Relaxed structures: Cmmm Ta5B6(010) on Cmcm VB(001)

5 cells of Ta5B6(010) on 4 of VB(001), with [100] along [100]; the film is strained by −2.5% and −3.5% in the plane and +1.9% along its normal. The learned potential PET-MAD placed the film on the substrate, for up to three pairs of terminations. DFT then relaxed up to 6 Å on each side of the interface, with the rest of the substrate held and the rest of the film rigid, and the same atoms of each slab alone.

The interface (92 B, 50 Ta and 32 V atoms), relaxed in r2SCAN+rVV10:
174
Lattice="3.0308 0 0 0 15.9985 0 0 0 48" pbc="T T F"
B 1.517 0.426 7.122
V 1.516 2.871 7.118
B 0.001 4.425 7.122
V 0 6.871 7.118
B 1.517 8.425 7.122
V 1.516 10.87 7.118
B 0.001 12.424 7.122
V 0 14.87 7.118
V 0.001 1.177 8.515
V 1.516 5.177 8.515
V 0.001 9.177 8.515
V 1.516 13.176 8.515
B 0.001 3.465 8.56
B 1.516 7.465 8.56
B 0.001 11.465 8.56
B 1.516 15.464 8.56
B 1.516 0.495 10.031
V 1.516 2.815 10.039
B 0.001 4.495 10.031
V 0 6.815 10.039
B 1.516 8.494 10.031
V 1.516 10.814 10.039
B 0.001 12.494 10.031
V 0 14.814 10.039
V 0.001 1.176 11.506
B 0 3.492 11.509
V 1.516 5.176 11.506
B 1.516 7.491 11.509
V 0.001 9.175 11.506
B 0 11.491 11.509
V 1.516 13.175 11.506
B 1.516 15.49 11.509
V 0 6.812 12.947
B 1.516 0.499 12.991
V 1.516 2.818 13.005
B 0 4.493 12.992
B 1.516 8.505 12.951
V 1.516 10.826 12.991
B 0 12.501 12.996
V 0 14.816 13.005
V 1.516 5.163 14.445
B 1.516 7.503 14.383
V 0 9.188 14.416
V 0 1.185 14.466
B 0 3.493 14.507
B 0 11.493 14.485
V 1.516 13.175 14.482
B 1.516 15.505 14.481
V 0 6.82 15.812
B 1.515 8.51 15.843
B 1.515 0.533 15.949
V 1.515 2.878 16.012
B 0 4.539 15.996
V 1.515 10.796 15.998
B 0 12.477 15.97
V 0 14.831 15.971
B 1.515 7.484 17.183
V 0 9.057 17.342
V 3.031 1.188 17.382
V 1.515 5.319 17.377
V 1.516 13.136 17.421
B 0 11.454 17.489
B 3.03 3.509 17.642
B 1.515 15.5 17.558
B 3.03 15.15 18.345
B 3.03 12.381 18.99
B 3.03 2.369 19.141
B 3.03 5.628 19.078
Ta 1.515 10.664 19.261
Ta 1.515 7.338 19.412
B 3.03 8.985 19.374
Ta 1.515 3.969 19.629
Ta 1.515 0.754 19.655
Ta 1.515 13.864 19.86
Ta 3.03 5.701 21.487
Ta 3.03 12.104 21.522
Ta 3.03 2.467 21.573
Ta 3.03 8.956 21.561
Ta 3.03 15.315 21.689
B 1.515 4.11 22.306
B 1.515 7.319 22.322
B 1.514 0.922 22.408
B 1.515 10.52 22.397
B 1.515 13.686 22.39
B 3.03 4.126 23.322
B 3.03 7.316 23.315
B 3.03 0.934 23.421
B 3.03 10.517 23.361
B 3.03 13.683 23.397
Ta 1.514 5.722 24.117
Ta 1.514 2.538 24.161
Ta 1.514 8.905 24.15
Ta 1.515 12.095 24.157
Ta 1.514 15.308 24.181
Ta 3.03 0.914 26.004
Ta 3.03 4.114 26.004
Ta 3.03 7.313 26.004
Ta 3.03 10.513 26.004
Ta 3.03 13.713 26.004
B 1.515 2.514 26.754
B 1.515 5.714 26.754
B 1.515 8.914 26.754
B 1.515 12.113 26.754
B 1.515 15.313 26.754
B 3.03 2.514 27.72
B 3.03 5.714 27.72
B 3.03 8.914 27.72
B 3.03 12.113 27.72
B 3.03 15.313 27.72
Ta 1.515 0.915 28.636
Ta 1.515 4.114 28.636
Ta 1.515 7.314 28.636
Ta 1.515 10.514 28.636
Ta 1.515 13.713 28.636
B 0 2.514 29.551
B 0 5.714 29.551
B 0 8.913 29.551
B 0 12.113 29.551
B 0 15.313 29.551
B 1.515 2.514 30.517
B 1.515 5.714 30.517
B 1.515 8.913 30.517
B 1.515 12.113 30.517
B 1.515 15.313 30.517
Ta 3.03 0.914 31.267
Ta 3.03 4.114 31.267
Ta 3.03 7.313 31.267
Ta 3.03 10.513 31.267
Ta 3.03 13.713 31.267
Ta 1.515 2.514 33.105
Ta 1.515 5.714 33.105
Ta 1.515 8.913 33.105
Ta 1.515 12.113 33.105
Ta 1.515 15.313 33.105
B 3.031 0.914 33.874
B 3.031 4.114 33.874
B 3.031 7.313 33.874
B 3.031 10.513 33.874
B 3.031 13.713 33.874
B 1.515 0.914 34.908
B 1.515 4.114 34.908
B 1.515 7.313 34.908
B 1.515 10.513 34.908
B 1.515 13.713 34.908
Ta 3.03 2.514 35.678
Ta 3.03 5.713 35.678
Ta 3.03 8.913 35.678
Ta 3.03 12.113 35.678
Ta 3.03 15.313 35.678
Ta 1.514 0.913 37.516
Ta 1.514 4.112 37.516
Ta 1.514 7.312 37.516
Ta 1.514 10.512 37.516
Ta 1.514 13.711 37.516
B 3.028 2.512 38.27
B 3.028 5.712 38.27
B 3.028 8.912 38.27
B 3.028 12.111 38.27
B 3.028 15.311 38.27
B 1.514 2.511 39.22
B 1.514 5.711 39.22
B 1.514 8.911 39.22
B 1.514 12.11 39.22
B 1.514 15.31 39.22
Ta 3.03 0.912 40.199
Ta 3.03 4.112 40.199
Ta 3.03 7.311 40.199
Ta 3.03 10.511 40.199
Ta 3.03 13.711 40.199
B 1.516 2.513 40.964
B 1.516 5.712 40.964
B 1.516 8.912 40.964
B 1.516 12.112 40.964
B 1.516 15.311 40.964

The slab of Cmcm VB(001) alone (32 B and 32 V atoms), relaxed in r2SCAN+rVV10:
64
Lattice="3.0308 0 0 0 15.9985 0 0 0 24" pbc="T T F"
B 1.517 0.426 6.88
V 1.516 2.871 6.875
B 0.001 4.425 6.88
V 0 6.871 6.875
B 1.517 8.425 6.88
V 1.516 10.87 6.875
B 0.001 12.424 6.88
V 0 14.87 6.875
V 0.001 1.177 8.272
B 0.001 3.465 8.317
V 1.516 5.177 8.272
B 1.516 7.465 8.317
V 0.001 9.177 8.272
B 0.001 11.465 8.317
V 1.516 13.176 8.272
B 1.516 15.464 8.317
B 1.516 0.495 9.789
V 1.516 2.815 9.796
B 0.001 4.495 9.789
V 0 6.815 9.796
B 1.516 8.494 9.789
V 1.516 10.814 9.796
B 0.001 12.494 9.789
V 0 14.814 9.796
V 0.001 1.176 11.263
B 0 3.492 11.266
V 1.516 5.176 11.263
B 1.516 7.491 11.266
V 0.001 9.175 11.263
B 0 11.491 11.266
V 1.516 13.175 11.263
B 1.516 15.49 11.266
B 1.516 0.493 12.738
V 1.516 2.816 12.748
B 0 4.493 12.738
V 0 6.816 12.748
B 1.516 8.492 12.738
V 1.516 10.815 12.748
B 0 12.492 12.738
V 0 14.815 12.748
V 0 1.161 14.218
B 0 3.485 14.218
V 1.516 5.161 14.218
B 1.516 7.485 14.218
V 0 9.16 14.218
B 0 11.484 14.218
V 1.516 13.16 14.218
B 1.516 15.484 14.218
B 1.516 0.512 15.679
V 1.516 2.808 15.746
B 0 4.512 15.679
V 0 6.808 15.746
B 1.516 8.511 15.679
V 1.516 10.807 15.746
B 0 12.511 15.679
V 0 14.807 15.746
V 0 1.112 17.107
B 0 3.544 17.128
V 1.516 5.112 17.107
B 1.516 7.544 17.128
V 0 9.111 17.107
B 0 11.543 17.128
V 1.516 13.111 17.107
B 1.516 15.543 17.128

The strained slab of Cmmm Ta5B6(010) alone (60 B and 50 Ta atoms), relaxed in r2SCAN+rVV10:
110
Lattice="3.0308 0 0 0 15.9985 0 0 0 35.84" pbc="T T F"
B 3.029 2.575 7.009
B 3.029 5.774 7.009
B 3.029 8.974 7.009
B 3.029 12.174 7.009
B 3.029 15.374 7.009
Ta 1.514 0.975 7.458
Ta 1.514 4.175 7.458
Ta 1.514 7.374 7.459
Ta 1.514 10.574 7.458
Ta 1.514 13.774 7.458
Ta 3.029 2.575 9.393
Ta 3.029 5.775 9.393
Ta 3.029 8.975 9.393
Ta 3.029 12.174 9.393
Ta 3.029 15.374 9.393
B 1.513 0.975 10.124
B 1.513 4.175 10.124
B 1.513 7.375 10.124
B 1.513 10.574 10.124
B 1.513 13.774 10.124
B 3.029 0.975 11.174
B 3.029 4.175 11.174
B 3.029 7.375 11.174
B 3.029 10.574 11.174
B 3.029 13.774 11.174
Ta 1.513 2.575 11.952
Ta 1.513 5.775 11.952
Ta 1.513 8.975 11.952
Ta 1.513 12.174 11.952
Ta 1.513 15.374 11.952
Ta 3.029 0.975 13.793
Ta 3.029 4.175 13.793
Ta 3.029 7.375 13.793
Ta 3.029 10.575 13.793
Ta 3.029 13.774 13.793
B 1.514 2.576 14.543
B 1.514 5.775 14.543
B 1.514 8.975 14.543
B 1.514 12.175 14.543
B 1.514 15.374 14.543
B 3.029 2.576 15.509
B 3.029 5.775 15.509
B 3.029 8.975 15.509
B 3.029 12.175 15.509
B 3.029 15.374 15.509
Ta 1.514 0.976 16.425
Ta 1.514 4.176 16.425
Ta 1.514 7.375 16.425
Ta 1.514 10.575 16.425
Ta 1.514 13.775 16.425
B 3.03 2.575 17.34
B 3.03 5.775 17.34
B 3.03 8.975 17.34
B 3.03 12.175 17.34
B 3.03 15.374 17.34
B 1.514 2.575 18.306
B 1.514 5.775 18.306
B 1.514 8.975 18.306
B 1.514 12.175 18.306
B 1.514 15.374 18.306
Ta 3.029 0.975 19.056
Ta 3.029 4.175 19.056
Ta 3.029 7.375 19.056
Ta 3.029 10.574 19.056
Ta 3.029 13.774 19.056
Ta 1.514 2.575 20.894
Ta 1.514 5.775 20.894
Ta 1.514 8.975 20.894
Ta 1.514 12.175 20.894
Ta 1.514 15.374 20.894
B 3.029 0.975 21.663
B 3.029 4.175 21.663
B 3.029 7.375 21.663
B 3.029 10.575 21.663
B 3.029 13.774 21.663
B 1.514 0.975 22.697
B 1.514 4.175 22.697
B 1.514 7.375 22.697
B 1.514 10.574 22.697
B 1.514 13.774 22.697
Ta 3.029 2.575 23.467
Ta 3.029 5.775 23.467
Ta 3.029 8.975 23.467
Ta 3.029 12.174 23.467
Ta 3.029 15.374 23.467
Ta 1.513 0.974 25.305
Ta 1.513 4.174 25.305
Ta 1.513 7.373 25.305
Ta 1.513 10.573 25.305
Ta 1.513 13.773 25.305
B 3.026 2.574 26.059
B 3.026 5.773 26.059
B 3.026 8.973 26.059
B 3.026 12.173 26.059
B 3.026 15.373 26.059
B 1.513 2.573 27.009
B 1.513 5.773 27.009
B 1.513 8.972 27.009
B 1.513 12.172 27.009
B 1.513 15.372 27.009
Ta 3.029 0.973 27.988
Ta 3.029 4.173 27.988
Ta 3.029 7.373 27.988
Ta 3.029 10.572 27.988
Ta 3.029 13.772 27.988
B 1.515 2.574 28.753
B 1.515 5.774 28.753
B 1.515 8.973 28.753
B 1.515 12.173 28.753
B 1.515 15.373 28.753

The interface (92 B, 50 Ta and 32 V atoms), relaxed in r2SCAN+rVV10:
174
Lattice="3.0308 0 0 0 15.9985 0 0 0 48" pbc="T T F"
B 1.517 0.426 7.274
V 1.516 2.871 7.269
B 0.001 4.425 7.274
V 0 6.871 7.269
B 1.517 8.425 7.274
V 1.516 10.87 7.269
B 0.001 12.424 7.274
V 0 14.87 7.269
V 0.001 1.177 8.666
B 0.001 3.465 8.711
V 1.516 5.177 8.666
B 1.516 7.465 8.711
V 0.001 9.177 8.666
B 0.001 11.465 8.711
V 1.516 13.176 8.666
B 1.516 15.464 8.711
B 1.516 0.495 10.182
V 1.516 2.815 10.19
B 0.001 4.495 10.182
V 0 6.815 10.19
B 1.516 8.494 10.182
V 1.516 10.814 10.19
B 0.001 12.494 10.182
V 0 14.814 10.19
V 0.001 1.176 11.657
B 0 3.492 11.66
V 1.516 5.176 11.657
B 1.516 7.491 11.66
V 0.001 9.175 11.657
B 0 11.491 11.66
V 1.516 13.175 11.657
B 1.516 15.49 11.66
B 1.516 0.505 13.103
V 1.516 2.826 13.144
B 0 4.501 13.148
B 1.516 8.498 13.141
B 0 12.492 13.143
V 0 14.81 13.1
V 0 6.816 13.156
V 1.516 10.817 13.153
B 1.516 15.501 14.535
V 0 1.187 14.568
B 0 3.493 14.637
V 1.516 5.175 14.632
B 1.516 7.505 14.631
V 0 9.183 14.616
V 1.515 13.16 14.596
B 0 11.491 14.655
B 1.515 0.507 15.997
V 0 14.816 15.966
B 0 4.476 16.121
V 0 6.834 16.119
B 1.515 8.531 16.098
B 0 12.533 16.149
V 1.515 2.795 16.153
V 1.515 10.872 16.156
B 1.515 15.481 17.34
V 0 1.057 17.497
V 3.031 9.191 17.529
V 1.515 13.319 17.526
B 0 3.453 17.64
V 1.515 5.141 17.568
B 1.515 7.508 17.708
B 3.03 11.507 17.779
B 3.03 7.146 18.49
B 3.03 4.379 19.138
B 3.03 13.641 19.244
B 3.03 10.374 19.297
Ta 1.515 2.665 19.425
B 3.03 0.989 19.528
Ta 1.515 15.334 19.581
Ta 1.515 8.765 19.803
Ta 1.515 11.98 19.767
Ta 1.515 5.866 19.998
Ta 3.03 0.956 21.711
Ta 3.03 4.117 21.668
Ta 3.03 10.483 21.715
Ta 3.03 13.706 21.653
Ta 3.03 7.332 21.831
B 1.514 12.118 22.44
B 1.514 15.326 22.442
B 1.514 2.524 22.502
B 1.514 5.696 22.512
B 1.514 8.935 22.52
B 3.03 2.529 23.437
B 3.03 12.128 23.412
B 3.03 15.319 23.409
B 3.03 5.691 23.459
B 3.03 8.942 23.475
Ta 1.514 13.722 24.344
Ta 1.514 0.918 24.363
Ta 1.514 4.111 24.363
Ta 1.514 7.316 24.387
Ta 1.514 10.537 24.368
B 3.03 2.521 25.277
B 3.03 5.721 25.277
B 3.03 8.921 25.277
B 3.03 12.12 25.277
B 3.03 15.32 25.277
B 1.514 2.521 26.243
B 1.514 5.721 26.243
B 1.514 8.921 26.243
B 1.514 12.12 26.243
B 1.514 15.32 26.243
Ta 3.029 0.921 26.994
Ta 3.029 4.121 26.994
Ta 3.029 7.321 26.994
Ta 3.029 10.52 26.994
Ta 3.029 13.72 26.994
Ta 1.514 2.521 28.831
Ta 1.514 5.721 28.831
Ta 1.514 8.921 28.831
Ta 1.514 12.12 28.831
Ta 1.514 15.32 28.831
B 3.03 0.921 29.601
B 3.03 4.121 29.601
B 3.03 7.321 29.601
B 3.03 10.52 29.601
B 3.03 13.72 29.601
B 1.514 0.921 30.634
B 1.514 4.121 30.634
B 1.514 7.321 30.634
B 1.514 10.52 30.634
B 1.514 13.72 30.634
Ta 3.029 2.521 31.405
Ta 3.029 5.721 31.405
Ta 3.029 8.921 31.405
Ta 3.029 12.12 31.405
Ta 3.029 15.32 31.405
Ta 1.514 0.921 33.242
Ta 1.514 4.121 33.242
Ta 1.514 7.321 33.242
Ta 1.514 10.52 33.242
Ta 1.514 13.72 33.242
B 3.029 2.522 33.993
B 3.029 5.721 33.993
B 3.029 8.921 33.993
B 3.029 12.121 33.993
B 3.029 15.32 33.993
B 1.514 2.521 34.958
B 1.514 5.721 34.958
B 1.514 8.921 34.958
B 1.514 12.12 34.958
B 1.514 15.32 34.958
Ta 3.03 0.922 35.874
Ta 3.03 4.122 35.874
Ta 3.03 7.321 35.874
Ta 3.03 10.521 35.874
Ta 3.03 13.721 35.874
B 1.515 2.521 36.768
B 1.515 5.721 36.768
B 1.515 8.92 36.768
B 1.515 12.12 36.768
B 1.515 15.32 36.768
B 0 2.521 37.765
B 0 5.721 37.765
B 0 8.92 37.765
B 0 12.12 37.765
B 0 15.32 37.765
Ta 1.516 0.921 38.46
Ta 1.516 4.12 38.46
Ta 1.516 7.32 38.46
Ta 1.516 10.52 38.46
Ta 1.516 13.72 38.46
Ta 0.005 2.521 40.36
Ta 0.005 5.72 40.36
Ta 0.005 8.92 40.36
Ta 0.005 12.12 40.36
Ta 0.005 15.319 40.36
B 1.521 0.92 40.811
B 1.521 4.12 40.811
B 1.521 7.32 40.811
B 1.521 10.519 40.811
B 1.521 13.719 40.811

The strained slab of Cmmm Ta5B6(010) alone (60 B and 50 Ta atoms), relaxed in r2SCAN+rVV10:
110
Lattice="3.0308 0 0 0 15.9985 0 0 0 34.56" pbc="T T F"
B 3.028 0.976 6.508
B 3.028 4.175 6.514
B 3.028 7.375 6.509
B 3.028 10.575 6.511
B 3.028 13.774 6.513
Ta 1.512 2.575 6.936
Ta 1.512 5.776 6.936
Ta 1.512 8.975 6.937
Ta 1.512 12.174 6.936
Ta 1.512 15.375 6.936
Ta 3.028 0.976 8.893
Ta 3.028 4.175 8.893
Ta 3.028 7.375 8.893
Ta 3.028 10.575 8.893
Ta 3.028 13.775 8.893
B 1.512 2.576 9.603
B 1.512 5.775 9.603
B 1.512 8.975 9.603
B 1.512 12.175 9.603
B 1.512 15.374 9.603
B 3.028 2.575 10.598
B 3.028 5.775 10.598
B 3.028 8.975 10.598
B 3.028 12.175 10.597
B 3.028 15.374 10.598
Ta 1.512 0.976 11.525
Ta 1.512 4.176 11.525
Ta 1.512 7.375 11.525
Ta 1.512 10.575 11.525
Ta 1.512 13.775 11.525
B 3.028 2.576 12.434
B 3.028 5.775 12.434
B 3.028 8.975 12.434
B 3.028 12.175 12.434
B 3.028 15.374 12.434
B 1.512 2.576 13.399
B 1.512 5.775 13.399
B 1.512 8.975 13.399
B 1.512 12.175 13.399
B 1.512 15.374 13.399
Ta 3.027 0.975 14.15
Ta 3.027 4.175 14.15
Ta 3.027 7.375 14.15
Ta 3.027 10.575 14.15
Ta 3.027 13.774 14.15
Ta 1.512 2.576 15.988
Ta 1.512 5.775 15.988
Ta 1.512 8.975 15.988
Ta 1.512 12.175 15.988
Ta 1.512 15.374 15.988
B 3.027 0.976 16.757
B 3.027 4.175 16.757
B 3.027 7.375 16.757
B 3.027 10.575 16.757
B 3.027 13.774 16.757
B 1.512 0.976 17.791
B 1.512 4.175 17.791
B 1.512 7.375 17.791
B 1.512 10.575 17.791
B 1.512 13.774 17.791
Ta 3.027 2.575 18.561
Ta 3.027 5.775 18.561
Ta 3.027 8.975 18.561
Ta 3.027 12.175 18.561
Ta 3.027 15.374 18.561
Ta 1.512 0.976 20.398
Ta 1.512 4.175 20.398
Ta 1.512 7.375 20.398
Ta 1.512 10.575 20.398
Ta 1.512 13.774 20.398
B 3.027 2.576 21.149
B 3.027 5.776 21.149
B 3.027 8.975 21.149
B 3.027 12.175 21.149
B 3.027 15.375 21.149
B 1.512 2.576 22.114
B 1.512 5.775 22.114
B 1.512 8.975 22.114
B 1.512 12.175 22.114
B 1.512 15.375 22.114
Ta 3.027 0.976 23.03
Ta 3.027 4.176 23.03
Ta 3.027 7.376 23.03
Ta 3.027 10.575 23.03
Ta 3.027 13.775 23.03
B 1.512 2.575 23.924
B 1.512 5.775 23.924
B 1.512 8.975 23.924
B 1.512 12.174 23.924
B 1.512 15.374 23.924
B 3.029 2.575 24.921
B 3.029 5.775 24.921
B 3.029 8.975 24.921
B 3.029 12.175 24.921
B 3.029 15.374 24.921
Ta 1.514 0.975 25.616
Ta 1.514 4.175 25.616
Ta 1.514 7.375 25.616
Ta 1.514 10.574 25.616
Ta 1.514 13.774 25.616
Ta 0.003 2.575 27.517
Ta 0.003 5.775 27.517
Ta 0.003 8.974 27.517
Ta 0.003 12.174 27.517
Ta 0.003 15.374 27.517
B 1.519 0.975 27.967
B 1.519 4.174 27.967
B 1.519 7.374 27.967
B 1.519 10.574 27.967
B 1.519 13.774 27.967

The interface (92 B, 50 Ta and 32 V atoms), relaxed in r2SCAN+rVV10:
174
Lattice="3.0308 0 0 0 15.9985 0 0 0 48" pbc="T T F"
B 1.517 0.426 7.272
V 1.516 2.871 7.268
B 0.001 4.425 7.272
V 0 6.871 7.268
B 1.517 8.425 7.272
V 1.516 10.87 7.268
B 0.001 12.424 7.272
V 0 14.87 7.268
V 0.001 1.177 8.664
B 0.001 3.465 8.709
V 1.516 5.177 8.664
B 1.516 7.465 8.709
V 0.001 9.177 8.664
B 0.001 11.465 8.709
V 1.516 13.176 8.664
B 1.516 15.464 8.709
B 1.516 0.495 10.181
V 1.516 2.815 10.189
B 0.001 4.495 10.181
V 0 6.815 10.189
B 1.516 8.494 10.181
V 1.516 10.814 10.189
B 0.001 12.494 10.181
V 0 14.814 10.189
V 0.001 1.176 11.655
B 0 3.492 11.659
V 1.516 5.176 11.655
B 1.516 7.491 11.659
V 0.001 9.175 11.655
B 0 11.491 11.659
V 1.516 13.175 11.655
B 1.516 15.49 11.659
B 1.516 0.502 13.095
V 1.516 2.829 13.136
B 0 4.504 13.141
B 0 12.487 13.143
V 0 14.805 13.099
V 0 6.817 13.17
B 1.516 8.493 13.151
V 1.516 10.812 13.158
V 0 1.185 14.549
B 1.516 15.497 14.528
B 0 3.495 14.62
V 1.516 5.174 14.624
V 0 9.175 14.634
V 1.516 13.156 14.593
B 1.516 7.494 14.66
B 0 11.485 14.663
B 1.516 0.497 15.978
V 0 14.826 15.957
V 1.516 2.792 16.118
B 0 4.472 16.102
B 1.516 8.516 16.124
V 0 6.823 16.171
V 1.516 10.848 16.152
B 0 12.516 16.157
V 0 1.078 17.408
B 1.516 15.489 17.368
V 1.516 5.103 17.543
V 0 9.164 17.543
V 1.516 13.362 17.508
B 0 3.434 17.607
B 1.516 7.484 17.832
B 0 11.603 17.794
B 0 7.181 18.656
B 0 4.353 19.044
B 0 13.642 19.049
B 0 10.473 19.133
B 0 0.981 19.333
Ta 1.516 2.626 19.714
Ta 1.516 15.348 19.764
Ta 1.516 8.901 19.938
Ta 1.516 12.077 19.919
Ta 1.516 5.809 20.052
B 0 4.157 20.809
B 0 13.722 20.795
B 0 0.942 20.937
B 0 7.364 20.889
B 0 10.52 20.875
B 1.516 13.717 21.743
B 1.516 4.147 21.774
B 1.516 7.365 21.846
B 1.516 0.946 21.883
B 1.516 10.531 21.853
Ta 0 2.563 22.557
Ta 0 5.746 22.588
Ta 0 8.943 22.599
Ta 0 12.137 22.582
Ta 0 15.321 22.555
Ta 1.516 0.945 24.419
Ta 1.516 4.145 24.419
Ta 1.516 7.344 24.419
Ta 1.516 10.544 24.419
Ta 1.516 13.744 24.419
B 0 2.545 25.189
B 0 5.744 25.189
B 0 8.944 25.189
B 0 12.144 25.189
B 0 15.344 25.189
B 1.516 2.545 26.222
B 1.516 5.744 26.222
B 1.516 8.944 26.222
B 1.516 12.144 26.222
B 1.516 15.343 26.222
Ta 0 0.945 26.992
Ta 0 4.144 26.992
Ta 0 7.344 26.992
Ta 0 10.544 26.992
Ta 0 13.744 26.992
Ta 1.515 2.545 28.83
Ta 1.515 5.744 28.83
Ta 1.515 8.944 28.83
Ta 1.515 12.144 28.83
Ta 1.515 15.344 28.83
B 0 0.945 29.581
B 0 4.145 29.581
B 0 7.345 29.581
B 0 10.544 29.581
B 0 13.744 29.581
B 1.516 0.945 30.546
B 1.516 4.145 30.546
B 1.516 7.344 30.546
B 1.516 10.544 30.546
B 1.516 13.744 30.546
Ta 0 2.545 31.462
Ta 0 5.745 31.462
Ta 0 8.945 31.462
Ta 0 12.144 31.462
Ta 0 15.344 31.462
B 1.516 0.945 32.377
B 1.516 4.145 32.377
B 1.516 7.344 32.377
B 1.516 10.544 32.377
B 1.516 13.744 32.377
B 0.001 0.945 33.343
B 0.001 4.145 33.343
B 0.001 7.344 33.343
B 0.001 10.544 33.343
B 0.001 13.744 33.343
Ta 1.516 2.544 34.093
Ta 1.516 5.744 34.093
Ta 1.516 8.944 34.093
Ta 1.516 12.144 34.093
Ta 1.516 15.343 34.093
Ta 0 0.943 35.925
Ta 0 4.143 35.925
Ta 0 7.343 35.925
Ta 0 10.542 35.925
Ta 0 13.742 35.925
B 1.515 2.543 36.685
B 1.515 5.743 36.685
B 1.515 8.942 36.685
B 1.515 12.142 36.685
B 1.515 15.342 36.685
B 0 2.542 37.73
B 0 5.742 37.73
B 0 8.942 37.73
B 0 12.141 37.73
B 0 15.341 37.73
Ta 1.515 0.942 38.454
Ta 1.515 4.142 38.454
Ta 1.515 7.342 38.454
Ta 1.515 10.541 38.454
Ta 1.515 13.741 38.454
Ta 0.004 2.542 40.361
Ta 0.004 5.742 40.361
Ta 0.004 8.942 40.361
Ta 0.004 12.141 40.361
Ta 0.004 15.341 40.361
B 1.52 0.942 40.8
B 1.52 4.142 40.8
B 1.52 7.342 40.8
B 1.52 10.541 40.8
B 1.52 13.741 40.8

The strained slab of Cmmm Ta5B6(010) alone (60 B and 50 Ta atoms), relaxed in r2SCAN+rVV10:
110
Lattice="3.0308 0 0 0 15.9985 0 0 0 35.84" pbc="T T F"
B 0.001 1.034 7.099
B 0.001 4.233 7.099
B 0.001 7.433 7.099
B 0.001 10.633 7.099
B 0.001 13.832 7.099
Ta 1.517 2.634 7.855
Ta 1.517 5.833 7.855
Ta 1.517 9.033 7.855
Ta 1.517 12.233 7.855
Ta 1.517 15.432 7.855
B 0.001 1.034 8.822
B 0.001 4.233 8.822
B 0.001 7.433 8.822
B 0.001 10.633 8.822
B 0.001 13.832 8.822
B 1.517 1.034 9.79
B 1.517 4.234 9.79
B 1.517 7.433 9.79
B 1.517 10.633 9.79
B 1.517 13.833 9.79
Ta 0.001 2.634 10.541
Ta 0.001 5.833 10.541
Ta 0.001 9.033 10.541
Ta 0.001 12.233 10.541
Ta 0.001 15.432 10.541
Ta 1.517 1.034 12.372
Ta 1.517 4.234 12.372
Ta 1.517 7.433 12.372
Ta 1.517 10.633 12.372
Ta 1.517 13.833 12.372
B 0.002 2.634 13.141
B 0.002 5.833 13.141
B 0.002 9.033 13.141
B 0.002 12.233 13.141
B 0.002 15.432 13.141
B 1.517 2.634 14.175
B 1.517 5.833 14.175
B 1.517 9.033 14.175
B 1.517 12.233 14.175
B 1.517 15.432 14.175
Ta 0.001 1.034 14.945
Ta 0.001 4.233 14.945
Ta 0.001 7.433 14.945
Ta 0.001 10.633 14.945
Ta 0.001 13.832 14.945
Ta 1.516 2.634 16.782
Ta 1.516 5.833 16.782
Ta 1.516 9.033 16.782
Ta 1.516 12.233 16.782
Ta 1.516 15.432 16.782
B 0.001 1.034 17.533
B 0.001 4.234 17.533
B 0.001 7.434 17.533
B 0.001 10.633 17.533
B 0.001 13.833 17.533
B 1.517 1.034 18.498
B 1.517 4.234 18.498
B 1.517 7.433 18.498
B 1.517 10.633 18.498
B 1.517 13.833 18.498
Ta 0.002 2.634 19.414
Ta 0.002 5.834 19.414
Ta 0.002 9.034 19.414
Ta 0.002 12.233 19.414
Ta 0.002 15.433 19.414
B 1.517 1.034 20.329
B 1.517 4.234 20.329
B 1.517 7.433 20.329
B 1.517 10.633 20.329
B 1.517 13.833 20.329
B 0.002 1.034 21.295
B 0.002 4.234 21.295
B 0.002 7.433 21.295
B 0.002 10.633 21.295
B 0.002 13.833 21.295
Ta 1.517 2.633 22.046
Ta 1.517 5.833 22.046
Ta 1.517 9.033 22.046
Ta 1.517 12.232 22.046
Ta 1.517 15.432 22.046
Ta 0.001 1.032 23.877
Ta 0.001 4.232 23.877
Ta 0.001 7.431 23.877
Ta 0.001 10.631 23.877
Ta 0.001 13.831 23.877
B 1.516 2.632 24.637
B 1.516 5.832 24.637
B 1.516 9.031 24.637
B 1.516 12.231 24.637
B 1.516 15.431 24.637
B 0.001 2.631 25.682
B 0.001 5.831 25.682
B 0.001 9.031 25.682
B 0.001 12.23 25.682
B 0.001 15.43 25.682
Ta 1.516 1.031 26.406
Ta 1.516 4.231 26.406
Ta 1.516 7.431 26.406
Ta 1.516 10.63 26.406
Ta 1.516 13.83 26.406
Ta 0.006 2.631 28.313
Ta 0.006 5.831 28.313
Ta 0.006 9.031 28.313
Ta 0.006 12.23 28.313
Ta 0.006 15.43 28.313
B 1.521 1.031 28.753
B 1.521 4.231 28.753
B 1.521 7.43 28.753
B 1.521 10.63 28.753
B 1.521 13.83 28.753
